Relaxed structures: Ba9Ge4O

A uniaxial stress strained Ba9Ge4O along [001]. Positive strain is tensile. Indices refer to the conventional cell of the ordered crystal (I4/m). The atoms and the rest of the lattice relaxed, so that the only stress is the imposed one.

Ba9Ge4O (I4/m), relaxed in PBEsol (GPAW):
{"group": "I4/m", "cell": {"a": 13.27, "c": 5.554}, "sites": [["Ba", "2a", 0, 0, 0], ["Ba", "8h", 0.1077, 0.1726, 0.5], ["Ba", "8h", 0.1184, 0.3571, 0], ["Ge", "8h", 0.1009, 0.7568, 0], ["O", "2b", 0, 0, 0.5]]}

Ba9Ge4O (I4/m), relaxed in r2SCAN (VASP):
{"group": "I4/m", "cell": {"a": 13.477, "c": 5.589}, "sites": [["Ba", "2a", 0, 0, 0], ["Ba", "8h", 0.1071, 0.1713, 0.5], ["Ba", "8h", 0.1202, 0.3546, 0], ["Ge", "8h", 0.0994, 0.7558, 0], ["O", "2b", 0, 0, 0.5]]}

Ba9Ge4O (I4/m), +0.5% uniaxial strain along [001], relaxed in HSE06 (VASP):
{"group": "I4/m", "cell": {"a": 13.486, "c": 5.61}, "sites": [["Ba", "2a", 0, 0, 0], ["Ba", "8h", 0.1066, 0.1707, 0.5], ["Ba", "8h", 0.1202, 0.3559, 0], ["Ge", "8h", 0.0995, 0.7553, 0], ["O", "2b", 0, 0, 0.5]]}

Ba9Ge4O (I4/m), +0.5% uniaxial strain along [001], relaxed in PBEsol (GPAW):
{"group": "I4/m", "cell": {"a": 13.25, "c": 5.582}, "sites": [["Ba", "2a", 0, 0, 0], ["Ba", "8h", 0.1078, 0.1727, 0.5], ["Ba", "8h", 0.1182, 0.3571, 0], ["Ge", "8h", 0.1014, 0.7567, 0], ["O", "2b", 0, 0, 0.5]]}

Ba9Ge4O (I4/m), +0.5% uniaxial strain along [001], relaxed in r2SCAN (VASP):
{"group": "I4/m", "cell": {"a": 13.453, "c": 5.618}, "sites": [["Ba", "2a", 0, 0, 0], ["Ba", "8h", 0.1071, 0.1714, 0.5], ["Ba", "8h", 0.12, 0.3545, 0], ["Ge", "8h", 0.0999, 0.7557, 0], ["O", "2b", 0, 0, 0.5]]}

Ba9Ge4O (I4/m), +1% uniaxial strain along [001], relaxed in HSE06 (VASP):
{"group": "I4/m", "cell": {"a": 13.467, "c": 5.638}, "sites": [["Ba", "2a", 0, 0, 0], ["Ba", "8h", 0.1067, 0.1707, 0.5], ["Ba", "8h", 0.1199, 0.3558, 0], ["Ge", "8h", 0.1, 0.7552, 0], ["O", "2b", 0, 0, 0.5]]}

Ba9Ge4O (I4/m), +1% uniaxial strain along [001], relaxed in PBEsol (GPAW):
{"group": "I4/m", "cell": {"a": 13.23, "c": 5.609}, "sites": [["Ba", "2a", 0, 0, 0], ["Ba", "8h", 0.1079, 0.1727, 0.5], ["Ba", "8h", 0.1181, 0.3571, 0], ["Ge", "8h", 0.1018, 0.7566, 0], ["O", "2b", 0, 0, 0.5]]}

Ba9Ge4O (I4/m), +1% uniaxial strain along [001], relaxed in r2SCAN (VASP):
{"group": "I4/m", "cell": {"a": 13.431, "c": 5.646}, "sites": [["Ba", "2a", 0, 0, 0], ["Ba", "8h", 0.1072, 0.1715, 0.5], ["Ba", "8h", 0.1199, 0.3545, 0], ["Ge", "8h", 0.1004, 0.7555, 0], ["O", "2b", 0, 0, 0.5]]}

Ba9Ge4O (I4/m), +1.5% uniaxial strain along [001], relaxed in HSE06 (VASP):
{"group": "I4/m", "cell": {"a": 13.447, "c": 5.666}, "sites": [["Ba", "2a", 0, 0, 0], ["Ba", "8h", 0.1067, 0.1708, 0.5], ["Ba", "8h", 0.1197, 0.3557, 0], ["Ge", "8h", 0.1005, 0.7551, 0], ["O", "2b", 0, 0, 0.5]]}

Ba9Ge4O (I4/m), +1.5% uniaxial strain along [001], relaxed in PBEsol (GPAW):
{"group": "I4/m", "cell": {"a": 13.213, "c": 5.637}, "sites": [["Ba", "2a", 0, 0, 0], ["Ba", "8h", 0.108, 0.1728, 0.5], ["Ba", "8h", 0.1179, 0.3571, 0], ["Ge", "8h", 0.1021, 0.7565, 0], ["O", "2b", 0, 0, 0.5]]}

Ba9Ge4O (I4/m), +1.5% uniaxial strain along [001], relaxed in r2SCAN (VASP):
{"group": "I4/m", "cell": {"a": 13.409, "c": 5.674}, "sites": [["Ba", "2a", 0, 0, 0], ["Ba", "8h", 0.1073, 0.1716, 0.5], ["Ba", "8h", 0.1197, 0.3545, 0], ["Ge", "8h", 0.1008, 0.7554, 0], ["O", "2b", 0, 0, 0.5]]}

Ba9Ge4O (I4/m), +1.5% uniaxial strain along [001], other dimensions held, relaxed in HSE06 (VASP):
{"group": "I4/m", "cell": {"a": 13.513, "c": 5.666}, "sites": [["Ba", "2a", 0, 0, 0], ["Ba", "8h", 0.1068, 0.1701, 0.5], ["Ba", "8h", 0.1199, 0.3551, 0], ["Ge", "8h", 0.1003, 0.7553, 0], ["O", "2b", 0, 0, 0.5]]}

Ba9Ge4O (I4/m), +1.5% uniaxial strain along [001], other dimensions held, relaxed in PBEsol (GPAW):
{"group": "I4/m", "cell": {"a": 13.272, "c": 5.637}, "sites": [["Ba", "2a", 0, 0, 0], ["Ba", "8h", 0.1081, 0.1721, 0.5], ["Ba", "8h", 0.118, 0.3566, 0], ["Ge", "8h", 0.102, 0.7565, 0], ["O", "2b", 0, 0, 0.5]]}

Ba9Ge4O (I4/m), +1.5% uniaxial strain along [001], other dimensions held, relaxed in r2SCAN (VASP):
{"group": "I4/m", "cell": {"a": 13.475, "c": 5.674}, "sites": [["Ba", "2a", 0, 0, 0], ["Ba", "8h", 0.1075, 0.1708, 0.5], ["Ba", "8h", 0.1197, 0.3541, 0], ["Ge", "8h", 0.1007, 0.7554, 0], ["O", "2b", 0, 0, 0.5]]}
